Relaxed point defects in Hg2CdTe2Se (Cmc21)

Each is one defect in a periodic cell, named by the atoms that it adds and removes. Nearby atoms may have rearranged, and its site needn't be the most stable one. Unless it was free, the lattice is the bulk crystal's, which may come from another functional.

Te in place of one Cd atom (Cd7Hg16Se8Te17, charge +1, atomic moments summing to 0.6 μB), relaxed in r2SCAN+rVV10:
48
Lattice="0 -7.8 7.412 0 -7.8 -7.412 13.5337 0 0" pbc="T T T"
Te 0.568 -4.684 -4.103
Cd 6.768 -8.954 -3.92
Hg 2.13 -9.321 -3.777
Hg 11.249 -9.059 -3.69
Hg 4.623 -5.28 -3.677
Hg 9.079 -5.311 -3.67
Te 8.943 -10.376 -2.821
Se 13.449 -10.419 -2.849
Te 4.554 -10.315 -2.803
Se 6.827 -6.543 -2.848
Te 11.51 -6.406 -2.839
Te 2.265 -6.577 -2.737
Cd 6.723 -14.46 -0.193
Cd 13.53 -10.595 -0.219
Cd 6.756 -6.684 -0.213
Hg 11.103 -14.394 -0.05
Hg 2.219 -14.22 -0.072
Cd 0.007 -2.755 -0.087
Hg 4.588 -10.363 0.028
Hg 8.943 -10.371 0.003
Hg 11.269 -6.496 -0.02
Hg 4.561 -2.574 0.004
Hg 8.914 -2.585 -0.006
Hg 2.156 -6.452 0.194
Se 13.412 -13.1 0.679
Te 4.541 -13.032 0.909
Te 8.895 -13.029 0.914
Te 2.177 -9.177 0.877
Te 11.334 -9.17 0.854
Se 6.762 -9.079 0.882
Te 8.931 -5.252 0.867
Te 4.578 -5.24 0.877
Se 13.468 -5.191 0.888
Te 11.283 -1.394 0.905
Te 2.213 -1.293 0.851
Se 6.744 -1.28 0.857
Cd 6.744 -8.951 3.523
Cd 13.517 -5.039 3.525
Hg 2.278 -9.056 3.701
Hg 11.18 -9.118 3.657
Hg 4.639 -5.177 3.708
Hg 8.961 -5.249 3.693
Te 2.237 -6.394 4.535
Te 4.557 -10.397 4.59
Te 8.917 -10.418 4.586
Se 6.773 -6.528 4.577
Te 11.324 -6.476 4.568
Se 13.523 -10.188 4.684

Hg in place of one Se atom (Cd8Hg17Se7Te16, charge -2), relaxed in r2SCAN+rVV10:
48
Lattice="0 -7.8 7.412 0 -7.8 -7.412 13.5337 0 0" pbc="T T T"
Hg 11.278 -9.3 -4.047
Hg 2.198 -9.2 -3.996
Cd 6.747 -9.071 -4.007
Hg 8.949 -5.345 -3.962
Hg 4.642 -5.334 -3.882
Cd 0.046 -5.108 -3.519
Se 13.515 -10.538 -3.162
Te 4.522 -10.428 -2.882
Te 8.965 -10.418 -2.864
Se 6.806 -6.642 -2.907
Te 11.294 -6.64 -2.868
Te 2.315 -6.637 -2.721
Hg 0.059 -13.296 -0.767
Cd 13.386 -10.407 -0.545
Cd 6.863 -14.582 -0.253
Cd 6.757 -6.621 -0.257
Hg 11.302 -6.448 -0.081
Hg 4.665 -10.623 -0.03
Hg 8.79 -10.59 0.017
Cd 0 -2.636 0.005
Hg 4.347 -2.525 -0.014
Hg 9.126 -2.545 -0.031
Hg 2.266 -6.768 0.092
Te 4.57 -13.297 0.712
Te 9.153 -13.261 0.651
Se 0.053 -5.226 0.683
Te 2.164 -0.959 0.682
Te 11.33 -0.998 0.658
Te 11.232 -9.15 0.776
Se 6.716 -9.075 0.809
Te 4.52 -5.254 0.839
Se 6.75 -1.439 0.763
Te 2.132 -9.457 0.852
Te 8.965 -5.234 0.857
Hg 1.715 -12.761 1.609
Hg 11.961 -12.316 1.604
Cd 13.517 -5.313 3.297
Cd 6.773 -9.075 3.484
Hg 11.356 -9.155 3.634
Hg 2.133 -9.186 3.724
Hg 4.55 -5.335 3.686
Hg 9.044 -5.317 3.712
Te 4.542 -10.482 4.522
Te 8.995 -10.505 4.497
Se 6.788 -6.626 4.492
Te 2.2 -6.552 4.612
Se 13.502 -10.418 4.729
Te 11.357 -6.558 4.665

Hg in place of one Se atom (Cd8Hg17Se7Te16, charge -4), relaxed in r2SCAN+rVV10:
48
Lattice="0 -7.8 7.412 0 -7.8 -7.412 13.5337 0 0" pbc="T T T"
Hg 12.889 -7.412 -6.642
Cd 0.03 -4.931 -4.651
Hg 2.238 -9.02 -3.96
Cd 6.799 -9.037 -3.883
Hg 4.525 -5.243 -3.789
Hg 11.359 -8.861 -3.669
Hg 8.912 -5.292 -3.705
Se 0.073 -10.339 -3.005
Te 2.059 -6.369 -2.952
Te 4.521 -10.376 -2.871
Te 11.477 -6.213 -2.917
Te 9.027 -10.351 -2.759
Se 6.717 -6.581 -2.84
Cd 0.128 -10.55 -0.375
Cd 6.796 -14.459 -0.279
Cd 6.739 -6.788 -0.196
Hg 2.273 -6.628 -0.171
Cd 0.232 -2.768 -0.217
Hg 8.965 -2.393 -0.163
Hg 4.6 -10.58 0.001
Hg 11.332 -6.384 -0.035
Hg 4.541 -2.647 0.018
Hg 11.853 -12.598 0.089
Hg 9.008 -10.493 0.1
Hg 1.551 -12.941 0.344
Te 2.334 -1.087 0.648
Te 4.551 -13.24 0.817
Te 11.408 -9.065 0.825
Se 0.158 -5.276 0.801
Te 8.854 -5.26 0.758
Te 9 -13.209 0.887
Te 2.274 -9.206 0.913
Se 6.759 -9.185 0.886
Te 4.563 -5.322 0.885
Se 6.774 -1.286 0.857
Te 11.329 -2.373 1.245
Cd 6.736 -8.958 3.549
Cd 13.523 -5.064 3.451
Hg 9.123 -5.237 3.569
Hg 11.512 -8.96 3.674
Hg 4.415 -5.338 3.737
Hg 2.05 -8.977 3.803
Se 13.516 -10.559 4.539
Te 9.034 -10.33 4.456
Se 6.787 -6.487 4.491
Te 4.516 -10.371 4.552
Te 11.36 -6.411 4.772
Te 2.101 -6.39 4.865

Hg in place of one Se atom (Cd8Hg17Se7Te16, charge -1, atomic moments summing to 0.6 μB), relaxed in r2SCAN+rVV10:
48
Lattice="0 -7.8 7.412 0 -7.8 -7.412 13.5337 0 0" pbc="T T T"
Hg 2.238 -9.279 -4.016
Hg 11.332 -9.263 -4.027
Cd 6.769 -9.064 -3.985
Hg 8.924 -5.333 -3.851
Hg 4.7 -5.242 -3.772
Cd 0.032 -5.129 -3.611
Se 0.01 -10.564 -3.158
Te 4.554 -10.436 -2.874
Te 2.312 -6.613 -2.878
Se 6.79 -6.648 -2.855
Te 9.006 -10.381 -2.841
Te 11.288 -6.642 -2.81
Hg 13.316 -13.384 -0.876
Cd 13.53 -10.463 -0.54
Cd 6.737 -14.63 -0.248
Cd 6.776 -6.592 -0.203
Hg 2.186 -6.604 -0.063
Hg 8.823 -10.559 0.019
Hg 4.688 -10.503 -0.027
Hg 11.276 -6.613 -0.021
Cd 0.001 -2.615 -0.026
Hg 9.181 -2.561 0.022
Hg 4.368 -2.524 0.01
Se 13.521 -5.207 0.64
Te 9.013 -13.24 0.733
Te 2.175 -0.961 0.68
Te 11.355 -0.962 0.671
Te 4.536 -13.161 0.817
Te 2.194 -9.316 0.795
Te 11.33 -9.313 0.83
Se 6.77 -9.044 0.842
Te 4.498 -5.251 0.818
Se 6.772 -1.451 0.793
Te 9.007 -5.252 0.909
Hg 1.619 -12.954 1.277
Hg 11.829 -12.501 1.636
Cd 0.076 -5.31 3.242
Cd 6.808 -9.034 3.51
Hg 2.168 -9.149 3.649
Hg 11.408 -9.257 3.707
Hg 4.487 -5.331 3.66
Hg 8.984 -5.262 3.772
Te 4.559 -10.402 4.549
Se 6.753 -6.588 4.522
Te 11.37 -6.566 4.54
Te 9 -10.484 4.551
Se 0.057 -10.458 4.689
Te 2.194 -6.554 4.664

Hg in place of one Te atom (Cd8Hg17Se8Te15, charge +2), relaxed in r2SCAN+rVV10:
48
Lattice="0 -7.8 7.412 0 -7.8 -7.412 13.5337 0 0" pbc="T T T"
Cd 6.828 -8.972 -3.965
Cd 13.266 -4.922 -3.982
Hg 2.195 -9.603 -3.803
Hg 11.242 -9.147 -3.783
Hg 5.005 -5.009 -3.828
Hg 9.004 -5.229 -3.73
Te 8.956 -10.41 -2.819
Se 13.455 -10.407 -2.835
Te 4.629 -10.337 -2.798
Se 6.822 -6.585 -2.819
Hg 2.261 -6.485 -2.85
Te 11.352 -6.513 -2.789
Cd 6.774 -14.434 -0.222
Cd 13.486 -10.551 -0.196
Cd 6.805 -6.671 -0.17
Cd 0.016 -2.717 -0.199
Hg 11.293 -14.279 -0.023
Hg 2.155 -14.212 -0.014
Hg 8.983 -10.365 0.002
Hg 4.661 -10.338 0.04
Hg 11.276 -6.494 0.041
Hg 8.978 -2.576 -0.031
Hg 4.593 -2.48 0.044
Hg 2.174 -6.419 0.448
Te 2.215 -9.157 0.773
Te 4.603 -5.19 0.826
Se 6.803 -1.253 0.826
Te 11.333 -1.337 0.842
Te 4.545 -13.034 0.859
Te 8.959 -13.033 0.871
Se 13.503 -12.974 0.858
Se 6.806 -9.07 0.9
Te 11.335 -9.142 0.908
Te 8.954 -5.215 0.893
Se 13.475 -5.14 0.853
Te 2.199 -1.281 0.88
Cd 6.732 -8.971 3.546
Cd 13.495 -5.046 3.521
Hg 2.151 -9.06 3.595
Hg 11.329 -9.167 3.732
Hg 8.959 -5.29 3.718
Hg 4.581 -5.228 3.679
Se 0.049 -10.42 4.572
Te 8.949 -10.38 4.573
Te 4.466 -10.326 4.618
Se 6.738 -6.532 4.554
Te 11.337 -6.494 4.58
Te 2.201 -6.433 4.576

Hg in place of one Te atom (Cd8Hg17Se8Te15, charge -2), relaxed in r2SCAN+rVV10:
48
Lattice="0 -7.8 7.412 0 -7.8 -7.412 13.5337 0 0" pbc="T T T"
Hg 1.316 -7.527 -4.598
Cd 13.365 -5.143 -4.147
Cd 6.739 -8.976 -3.831
Hg 8.827 -5.218 -3.709
Hg 11.433 -9.187 -3.619
Te 4.293 -10.107 -2.967
Te 9.005 -10.415 -2.876
Se 0.251 -10.193 -2.929
Hg 3.711 -6.509 -2.899
Se 6.696 -6.498 -2.909
Te 11.202 -6.422 -2.805
Hg 0.869 -7.047 -1.782
Hg 4.749 -10.634 -0.282
Cd 0.063 -10.37 -0.317
Cd 6.896 -6.752 -0.312
Hg 4.837 -2.549 -0.319
Cd 6.686 -14.392 -0.168
Hg 2.542 -14.299 -0.198
Cd 0.144 -2.691 -0.209
Hg 9.077 -2.469 -0.056
Hg 11.445 -14.182 -0.003
Hg 9.012 -10.346 -0.023
Hg 11.46 -6.304 0.079
Hg 2.381 -6.535 0.521
Se 0.138 -12.858 0.624
Te 2.454 -1.41 0.747
Te 9.011 -13.032 0.84
Se 6.79 -9.117 0.845
Te 2.386 -9.289 0.943
Te 11.382 -9.055 0.851
Te 4.763 -5.207 0.867
Te 8.993 -5.187 0.855
Te 11.45 -1.289 0.891
Se 6.871 -1.245 0.875
Se 0.084 -5.05 1.034
Te 4.615 -13.024 1.147
Cd 6.644 -8.986 3.526
Hg 11.516 -9.278 3.685
Hg 8.973 -5.348 3.707
Hg 4.639 -4.953 3.728
Cd 13.493 -4.861 3.688
Hg 2.428 -9.191 3.799
Te 4.635 -10.763 4.375
Te 2.258 -6.443 4.426
Se 0.158 -10.609 4.532
Te 9.016 -10.297 4.516
Se 6.705 -6.531 4.568
Te 11.39 -6.533 4.558

Hg in place of one Te atom (Cd8Hg17Se8Te15, charge -1, atomic moments summing to 0.6 μB), relaxed in r2SCAN+rVV10:
48
Lattice="0 -7.8 7.412 0 -7.8 -7.412 13.5337 0 0" pbc="T T T"
Hg 2.261 -6.959 -4.173
Cd 13.521 -5.207 -4.005
Cd 6.71 -9.09 -3.893
Hg 8.912 -5.202 -3.78
Hg 11.427 -9.293 -3.642
Hg 4.531 -5.535 -3.577
Te 4.217 -10.092 -3.079
Se 0.219 -10.321 -2.93
Te 11.255 -6.495 -2.863
Te 8.977 -10.43 -2.839
Se 6.89 -6.645 -2.837
Hg 0.716 -7.461 -1.784
Hg 4.726 -10.434 -0.399
Cd 6.741 -14.458 -0.259
Cd 0.031 -10.528 -0.312
Hg 2.371 -14.349 -0.204
Cd 6.823 -6.685 -0.195
Cd 0.1 -2.652 -0.123
Hg 8.987 -2.553 -0.052
Hg 11.426 -14.25 0.022
Hg 9.023 -10.35 0.008
Hg 11.371 -6.407 -0.007
Hg 4.535 -2.456 -0.03
Hg 2.185 -6.589 0.534
Se 0.105 -12.963 0.747
Te 8.993 -13.056 0.805
Te 4.632 -12.963 0.816
Se 6.778 -9.116 0.823
Te 4.585 -5.225 0.793
Se 6.807 -1.274 0.842
Te 2.343 -9.343 0.939
Te 11.406 -9.116 0.878
Te 8.985 -5.222 0.892
Te 11.346 -1.339 0.899
Se 13.53 -5.093 0.962
Te 2.256 -1.271 1.056
Cd 6.707 -8.996 3.47
Cd 13.495 -4.979 3.631
Hg 11.494 -9.271 3.72
Hg 4.619 -4.973 3.679
Hg 2.27 -9.247 3.765
Hg 8.974 -5.334 3.754
Te 2.263 -6.496 4.411
Te 8.997 -10.338 4.526
Se 6.691 -6.543 4.492
Se 0.106 -10.62 4.622
Te 4.619 -10.538 4.577
Te 11.368 -6.564 4.59

Cd in place of one Se atom (Cd9Hg16Se7Te16, charge -2), relaxed in r2SCAN+rVV10:
48
Lattice="0 -7.8 7.412 0 -7.8 -7.412 13.5337 0 0" pbc="T T T"
Hg 11.34 -9.227 -4.027
Hg 2.181 -9.133 -4.001
Cd 6.765 -9.039 -3.956
Hg 8.906 -5.271 -3.898
Hg 4.631 -5.294 -3.831
Cd 0.007 -5.138 -3.674
Se 0.007 -10.501 -3.152
Se 6.789 -6.609 -2.852
Te 11.254 -6.593 -2.853
Te 4.513 -10.361 -2.844
Te 9.009 -10.357 -2.833
Te 2.294 -6.579 -2.712
Cd 0.093 -13.495 -0.992
Cd 13.412 -10.725 -0.48
Cd 6.797 -14.572 -0.199
Cd 6.759 -6.582 -0.198
Hg 11.258 -6.531 -0.07
Cd 0.001 -2.621 -0.057
Hg 4.625 -10.526 0.025
Hg 4.402 -2.569 0.021
Hg 9.148 -2.534 0.034
Hg 8.858 -10.53 0.054
Hg 2.216 -6.746 0.093
Se 0.009 -5.21 0.599
Te 2.2 -0.996 0.648
Te 9.069 -13.223 0.713
Te 11.362 -0.967 0.655
Te 4.559 -13.208 0.764
Te 2.092 -9.446 0.836
Te 11.314 -9.193 0.792
Se 6.74 -9.049 0.829
Se 6.769 -1.422 0.815
Te 4.494 -5.276 0.894
Te 8.986 -5.222 0.92
Hg 1.608 -13.241 1.413
Hg 11.965 -12.518 1.401
Cd 13.507 -5.192 3.195
Cd 6.791 -9.037 3.492
Hg 11.383 -9.171 3.628
Hg 2.147 -9.238 3.684
Hg 4.593 -5.242 3.756
Hg 9.018 -5.245 3.79
Se 6.788 -6.6 4.545
Te 2.17 -6.54 4.503
Te 4.568 -10.436 4.557
Te 9.004 -10.441 4.554
Te 11.403 -6.536 4.618
Se 13.518 -10.468 4.667

Cd in place of one Se atom (Cd9Hg16Se7Te16, charge -4), loosely relaxed in r2SCAN+rVV10:
48
Lattice="0 -7.8 7.412 0 -7.8 -7.412 13.5337 0 0" pbc="T T T"
Hg 12.434 -7.463 -6.767
Hg 2.152 -8.965 -3.917
Cd 6.788 -9.022 -3.865
Hg 4.514 -5.335 -3.845
Hg 8.959 -5.312 -3.795
Hg 11.376 -8.812 -3.664
Se 0.008 -10.328 -2.976
Te 11.586 -6.134 -3.034
Se 6.761 -6.551 -2.851
Te 2.043 -6.35 -2.879
Te 4.485 -10.315 -2.832
Te 9.041 -10.309 -2.765
Cd 0.453 -13.359 -0.546
Cd 13.526 -10.653 -0.299
Cd 6.872 -14.385 -0.155
Hg 2.335 -6.688 -0.151
Cd 6.729 -6.736 -0.187
Hg 11.36 -6.564 -0.207
Cd 0.207 -2.791 -0.205
Hg 8.757 -2.603 -0.167
Hg 4.567 -10.629 0.048
Hg 4.424 -2.586 0.025
Hg 8.997 -10.5 0.093
Te 4.461 -13.317 0.728
Se 0.141 -5.291 0.73
Te 2.223 -1.016 0.683
Te 9.23 -13.223 0.785
Te 8.922 -5.332 0.801
Te 2.218 -9.244 0.93
Se 6.741 -9.178 0.859
Te 4.564 -5.271 0.914
Se 6.711 -1.275 0.879
Te 11.394 -9.158 0.953
Te 11.233 -2.237 1.155
Cd 12.186 -12.418 1.799
Hg 1.625 -12.286 2.032
Cd 13.483 -4.991 3.313
Cd 6.753 -8.976 3.528
Hg 9.02 -5.208 3.615
Hg 4.554 -5.232 3.781
Hg 2.047 -9.107 3.858
Hg 11.589 -8.908 3.89
Te 9.053 -10.336 4.458
Se 13.501 -10.612 4.574
Te 4.547 -10.417 4.552
Se 6.793 -6.53 4.566
Te 2.124 -6.403 4.642
Te 11.37 -6.29 4.776

Cd in place of one Se atom (Cd9Hg16Se7Te16, charge +1, atomic moments summing to 0.5 μB), loosely relaxed in r2SCAN+rVV10:
48
Lattice="0 -7.8 7.412 0 -7.8 -7.412 13.5337 0 0" pbc="T T T"
Cd 6.771 -8.948 -3.921
Hg 2.257 -9.095 -3.8
Hg 11.296 -9.139 -3.671
Hg 4.536 -5.239 -3.711
Cd 13.382 -5.006 -3.658
Hg 8.948 -5.252 -3.61
Se 0.03 -10.428 -2.955
Te 2.146 -6.452 -2.856
Se 6.73 -6.538 -2.859
Te 4.573 -10.35 -2.843
Te 8.951 -10.377 -2.825
Te 11.255 -6.527 -2.685
Cd 0.098 -10.336 -0.364
Cd 6.743 -14.468 -0.173
Hg 2.06 -14.024 -0.238
Cd 6.756 -6.617 -0.218
Hg 10.957 -14.429 -0.13
Cd 0.143 -2.746 -0.091
Hg 4.699 -10.457 -0.025
Hg 8.976 -10.306 -0.019
Hg 2.177 -6.511 -0.012
Hg 9.017 -2.568 0.008
Hg 4.571 -2.53 0.019
Hg 11.298 -6.556 0.154
Te 4.535 -5.223 0.813
Se 13.52 -5.205 0.845
Te 2.262 -1.16 0.808
Te 4.533 -13.082 0.873
Te 8.896 -12.973 0.946
Te 11.405 -9.258 0.949
Te 2.299 -9.204 0.853
Se 6.794 -9.032 0.855
Te 8.956 -5.232 0.9
Se 6.813 -1.291 0.856
Te 11.403 -1.346 0.918
Cd 13.345 -13.036 0.979
Cd 6.778 -8.936 3.496
Cd 0.115 -5.081 3.482
Hg 4.662 -5.178 3.627
Hg 2.251 -9.254 3.69
Hg 8.927 -5.24 3.723
Hg 11.356 -9.155 3.809
Te 2.311 -6.53 4.395
Te 11.368 -6.432 4.545
Te 4.624 -10.388 4.595
Te 8.968 -10.357 4.591
Se 6.77 -6.539 4.594
Se 0.032 -10.367 4.677

Cd in place of one Se atom (Cd9Hg16Se7Te16, charge -1, atomic moments summing to 0.6 μB), loosely relaxed in r2SCAN+rVV10:
48
Lattice="0 -7.8 7.412 0 -7.8 -7.412 13.5337 0 0" pbc="T T T"
Hg 11.369 -9.242 -4.003
Cd 6.775 -9.023 -3.955
Hg 2.194 -9.314 -3.929
Hg 8.958 -5.308 -3.875
Hg 4.731 -5.191 -3.753
Cd 0.06 -5.153 -3.683
Se 13.521 -10.584 -3.052
Te 2.336 -6.597 -2.911
Te 4.57 -10.402 -2.832
Te 9.021 -10.326 -2.807
Se 6.813 -6.604 -2.836
Te 11.299 -6.613 -2.819
Cd 13.226 -13.497 -1.002
Cd 13.485 -10.642 -0.378
Cd 6.74 -14.547 -0.196
Cd 6.78 -6.586 -0.183
Hg 2.173 -6.599 -0.096
Cd 13.507 -2.621 -0.084
Hg 4.646 -10.474 0.025
Hg 11.216 -6.559 -0.033
Hg 4.483 -2.553 0.017
Hg 9.181 -2.516 0.034
Hg 8.848 -10.543 0.072
Se 13.506 -5.198 0.595
Te 9.059 -13.229 0.724
Te 2.217 -1.106 0.725
Te 11.383 -0.943 0.684
Te 4.54 -13.13 0.848
Te 2.15 -9.303 0.785
Te 11.311 -9.22 0.838
Te 4.49 -5.275 0.846
Se 6.799 -1.388 0.82
Se 6.768 -9.041 0.854
Te 8.975 -5.196 0.941
Hg 1.615 -13.591 0.989
Hg 11.926 -12.49 1.539
Cd 0.055 -5.252 3.184
Cd 6.819 -9.02 3.516
Hg 2.163 -9.108 3.617
Hg 11.417 -9.281 3.692
Hg 4.506 -5.274 3.685
Hg 8.895 -5.183 3.807
Te 11.344 -6.542 4.482
Se 0.075 -10.474 4.641
Te 9.006 -10.464 4.569
Te 4.551 -10.354 4.562
Se 6.732 -6.582 4.556
Te 2.151 -6.508 4.646

Cd in place of one Te atom (Cd9Hg16Se8Te15, charge -2), loosely relaxed in r2SCAN+rVV10:
48
Lattice="0 -7.8 7.412 0 -7.8 -7.412 13.5337 0 0" pbc="T T T"
Hg 1.02 -7.987 -4.358
Hg 4.401 -5.525 -3.951
Cd 6.769 -8.955 -3.82
Cd 0.124 -5.407 -3.834
Hg 8.997 -5.221 -3.573
Hg 11.393 -9.298 -3.448
Te 4.286 -9.978 -2.962
Te 8.943 -10.474 -2.775
Se 0.177 -10.4 -2.778
Se 6.873 -6.528 -2.785
Te 11.321 -6.533 -2.684
Cd 3.02 -7.244 -2.516
Hg 1.606 -6.365 -0.468
Cd 6.791 -14.443 -0.193
Hg 4.532 -10.179 -0.16
Cd 0.115 -2.738 -0.158
Hg 2.295 -14.397 -0.122
Cd 0.15 -10.522 -0.145
Cd 6.738 -6.598 -0.137
Hg 4.837 -2.811 -0.067
Hg 11.452 -14.229 0.113
Hg 9.002 -10.398 0.073
Hg 9.1 -2.472 0.064
Hg 11.252 -6.452 0.15
Te 4.6 -12.906 0.654
Te 2.428 -1.45 0.792
Se 0.147 -12.96 0.874
Te 11.399 -9.169 0.936
Se 6.811 -9.064 0.878
Te 4.397 -5.375 0.889
Se 6.837 -1.259 0.908
Te 9.02 -13.075 0.959
Te 2.234 -9.021 0.984
Te 8.92 -5.171 0.979
Te 11.463 -1.315 1.028
Se 13.37 -5.077 1.064
Cd 6.772 -8.923 3.529
Cd 0.008 -5.047 3.718
Hg 4.546 -4.92 3.671
Hg 11.556 -9.354 3.765
Hg 2.366 -9.31 3.756
Hg 9.006 -5.402 3.826
Te 4.731 -10.565 4.524
Te 2.287 -6.523 4.481
Se 0.184 -10.726 4.599
Te 9.044 -10.311 4.624
Se 6.673 -6.481 4.566
Te 11.394 -6.622 4.677

Cd in place of one Te atom (Cd9Hg16Se8Te15, charge -4), relaxed in r2SCAN+rVV10:
48
Lattice="0 -7.8 7.412 0 -7.8 -7.412 13.5337 0 0" pbc="T T T"
Hg 3.14 -4.96 -3.926
Cd 6.731 -8.925 -3.843
Hg 1.32 -8.028 -3.794
Cd 0.396 -5.334 -3.668
Hg 11.495 -9.266 -3.504
Hg 8.956 -5.41 -3.538
Te 4.301 -10.13 -2.993
Se 6.62 -6.446 -2.896
Te 8.964 -10.35 -2.805
Te 11.431 -6.495 -2.771
Se 0.102 -10.538 -2.627
Cd 3.892 -7.168 -2.228
Hg 1.438 -6.396 -0.989
Cd 6.863 -14.501 -0.187
Hg 4.394 -10.494 -0.2
Cd 6.78 -6.66 -0.239
Hg 2.405 -14.428 -0.147
Hg 4.583 -2.861 -0.135
Cd 0.14 -2.678 -0.076
Cd 0.142 -10.641 0.015
Hg 9.031 -2.487 0.04
Hg 11.474 -14.196 0.114
Hg 8.983 -10.355 0.072
Hg 11.434 -6.378 0.081
Se 6.738 -9.112 0.8
Te 4.407 -5.505 0.752
Te 4.691 -13.052 0.87
Te 9.042 -13.042 0.944
Te 11.389 -9.133 0.924
Te 2.244 -9.003 0.9
Te 8.969 -5.233 0.876
Te 2.428 -1.421 0.946
Se 6.765 -1.334 0.886
Se 0.178 -13.092 0.974
Te 11.404 -1.31 1.009
Se 13.461 -5.039 1.117
Cd 6.886 -8.88 3.442
Hg 4.69 -4.949 3.52
Hg 2.342 -9.313 3.713
Hg 8.987 -5.238 3.728
Cd 13.523 -5.127 3.744
Hg 11.46 -9.271 3.767
Te 4.809 -10.434 4.49
Te 2.316 -6.54 4.48
Te 9.016 -10.399 4.592
Se 6.797 -6.509 4.571
Se 0.071 -10.547 4.667
Te 11.288 -6.572 4.676

Cd in place of one Te atom (Cd9Hg16Se8Te15, charge +1, atomic moments summing to 0.6 μB), relaxed in r2SCAN+rVV10:
48
Lattice="0 -7.8 7.412 0 -7.8 -7.412 13.5337 0 0" pbc="T T T"
Cd 13.288 -4.921 -3.968
Cd 6.825 -8.917 -3.923
Hg 2.209 -9.502 -3.848
Hg 4.602 -5.279 -3.803
Hg 11.274 -9.156 -3.744
Hg 8.992 -5.229 -3.695
Cd 2.317 -6.575 -2.853
Te 8.958 -10.401 -2.812
Se 13.509 -10.372 -2.791
Te 4.62 -10.327 -2.806
Se 6.79 -6.52 -2.83
Te 11.366 -6.506 -2.769
Cd 6.805 -14.458 -0.247
Cd 6.744 -6.62 -0.181
Cd 13.527 -2.719 -0.164
Cd 0.036 -10.543 -0.135
Hg 2.031 -6.449 -0.104
Hg 11.296 -14.252 -0.011
Hg 2.242 -14.178 -0.011
Hg 4.593 -10.293 0.046
Hg 8.982 -10.342 0.017
Hg 4.638 -2.585 0.022
Hg 8.971 -2.571 -0.004
Hg 11.326 -6.435 0.084
Te 4.62 -12.996 0.805
Te 4.477 -5.26 0.831
Te 2.237 -1.281 0.829
Te 8.958 -13.017 0.889
Se 13.531 -12.992 0.872
Te 2.216 -9.107 0.886
Te 11.356 -9.128 0.894
Se 6.795 -9.047 0.872
Te 8.942 -5.224 0.889
Se 13.486 -5.11 0.928
Se 6.791 -1.255 0.853
Te 11.328 -1.313 0.871
Cd 6.764 -8.979 3.514
Cd 13.5 -5.017 3.57
Hg 11.375 -9.167 3.72
Hg 2.272 -9.109 3.706
Hg 8.942 -5.283 3.719
Hg 4.539 -5.223 3.661
Se 6.719 -6.536 4.53
Se 0.073 -10.423 4.601
Te 4.573 -10.419 4.6
Te 8.986 -10.36 4.584
Te 11.328 -6.484 4.592
Te 2.182 -6.443 4.586

Cd in place of one Te atom (Cd9Hg16Se8Te15, charge -1, atomic moments summing to 0.6 μB), relaxed in r2SCAN+rVV10:
48
Lattice="0 -7.8 7.412 0 -7.8 -7.412 13.5337 0 0" pbc="T T T"
Hg 0.929 -7.726 -3.95
Cd 13.397 -5.13 -3.996
Cd 6.744 -9.012 -3.835
Hg 4.425 -5.356 -3.696
Hg 8.927 -5.224 -3.682
Hg 11.362 -9.28 -3.617
Se 0.14 -10.387 -2.889
Te 4.323 -10.145 -2.92
Te 8.953 -10.447 -2.801
Se 6.84 -6.569 -2.799
Te 11.251 -6.518 -2.774
Cd 3.292 -7.459 -2.433
Cd 0.01 -10.553 -0.279
Cd 6.845 -6.644 -0.157
Cd 6.787 -14.449 -0.128
Hg 4.624 -10.394 -0.147
Hg 2.224 -6.473 -0.119
Cd 0.147 -2.727 -0.15
Hg 2.263 -14.467 -0.04
Hg 11.412 -14.299 0.024
Hg 8.985 -10.351 0.038
Hg 4.604 -2.56 -0.013
Hg 9.003 -2.555 0.03
Hg 11.413 -6.44 0.06
Se 0.082 -12.972 0.785
Te 4.56 -13.025 0.853
Te 9.03 -13.049 0.888
Te 2.227 -9.212 0.892
Se 6.774 -9.085 0.886
Te 11.38 -9.149 0.906
Se 0.086 -5.181 0.877
Te 4.63 -5.231 0.934
Te 9.033 -5.238 0.939
Te 11.401 -1.37 0.918
Se 6.813 -1.281 0.907
Te 2.3 -1.406 1.069
Cd 6.762 -8.956 3.532
Cd 0.02 -5.016 3.542
Hg 11.463 -9.262 3.74
Hg 2.263 -9.177 3.69
Hg 4.578 -5.128 3.739
Hg 8.985 -5.354 3.786
Se 0.121 -10.588 4.596
Te 4.605 -10.435 4.582
Te 9.006 -10.34 4.595
Te 2.235 -6.482 4.551
Se 6.723 -6.527 4.622
Te 11.407 -6.548 4.59

Cd in place of one Te atom (Cd9Hg16Se8Te15, charge -3, atomic moments summing to 0.6 μB), relaxed in r2SCAN+rVV10:
48
Lattice="0 -7.8 7.412 0 -7.8 -7.412 13.5337 0 0" pbc="T T T"
Cd 0.088 -5.135 -3.961
Hg 2.889 -4.885 -3.971
Cd 6.781 -9.013 -3.821
Hg 11.491 -9.269 -3.626
Hg 8.863 -5.315 -3.579
Hg 1.132 -7.751 -3.346
Te 4.313 -10.107 -2.939
Te 11.338 -6.491 -2.86
Se 0.156 -10.537 -2.847
Te 9.019 -10.383 -2.797
Se 6.6 -6.55 -2.829
Cd 3.92 -7.13 -2.486
Hg 2.236 -6.576 -0.405
Cd 6.838 -14.469 -0.158
Cd 0.038 -10.657 -0.222
Hg 4.499 -10.518 -0.179
Cd 6.78 -6.663 -0.177
Hg 2.406 -14.43 -0.098
Cd 0.187 -2.707 -0.098
Hg 11.391 -14.318 -0.004
Hg 11.48 -6.457 -0.013
Hg 8.961 -2.569 -0.002
Hg 4.475 -2.53 0.005
Hg 8.941 -10.352 0.074
Se 0.078 -13.091 0.788
Se 0.158 -5.217 0.824
Te 4.672 -13.069 0.942
Te 9.047 -13.051 0.922
Te 11.385 -9.169 0.882
Se 6.71 -9.108 0.869
Te 9.051 -5.286 0.855
Te 4.611 -5.228 0.95
Te 11.377 -1.403 0.909
Se 6.798 -1.298 0.916
Te 2.198 -9.233 0.952
Te 2.264 -1.315 1.184
Cd 6.766 -8.898 3.519
Cd 0.098 -5.142 3.494
Hg 11.442 -9.216 3.742
Hg 8.99 -5.26 3.702
Hg 2.414 -9.357 3.771
Hg 4.628 -5.034 3.754
Te 2.308 -6.588 4.504
Se 0.059 -10.513 4.65
Te 4.799 -10.542 4.641
Te 9.001 -10.348 4.562
Se 6.797 -6.495 4.603
Te 11.377 -6.506 4.55
